Relaxed crystal structures

Zr6Ta6Be (Fd-3m), no spin, relaxed in r2SCAN:
{"group": "Fd-3m", "origin": 2, "cell": {"a": 12.826}, "sites": [["Zr", "48f", 0.4205, 0.125, 0.125], ["Ta", "16c", 0, 0, 0], ["Ta", "32e", 0.2105, 0.2105, 0.2105], ["Be", "8b", 0.375, 0.375, 0.375]]}

ZrTa (Fd-3m), no spin, relaxed in r2SCAN:
{"group": "Fd-3m", "origin": 2, "cell": {"a": 12.649}, "sites": [["Zr", "48f", 0.43, 0.125, 0.125], ["Ta", "16c", 0, 0, 0], ["Ta", "32e", 0.211, 0.211, 0.211]]}

Zr6Ta6F (Fd-3m), no spin, relaxed in r2SCAN:
{"group": "Fd-3m", "origin": 2, "cell": {"a": 12.677}, "sites": [["Zr", "48f", 0.4298, 0.125, 0.125], ["Ta", "16c", 0, 0, 0], ["Ta", "32e", 0.2096, 0.2096, 0.2096], ["F", "8b", 0.375, 0.375, 0.375]]}

Zr6Ta6N (Fd-3m), no spin, relaxed in r2SCAN:
{"group": "Fd-3m", "origin": 2, "cell": {"a": 12.621}, "sites": [["Zr", "48f", 0.4421, 0.125, 0.125], ["Ta", "16c", 0, 0, 0], ["Ta", "32e", 0.2097, 0.2097, 0.2097], ["N", "8b", 0.375, 0.375, 0.375]]}

Zr3Ta3N (Fd-3m), relaxed in LDA:
{"group": "Fd-3m", "origin": 2, "cell": {"a": 12.39}, "sites": [["Zr", "48f", 0.4414, 0.125, 0.125], ["Ta", "16c", 0, 0, 0], ["Ta", "32e", 0.2092, 0.2092, 0.2092], ["N", "16d", 0.5, 0.5, 0.5]]}
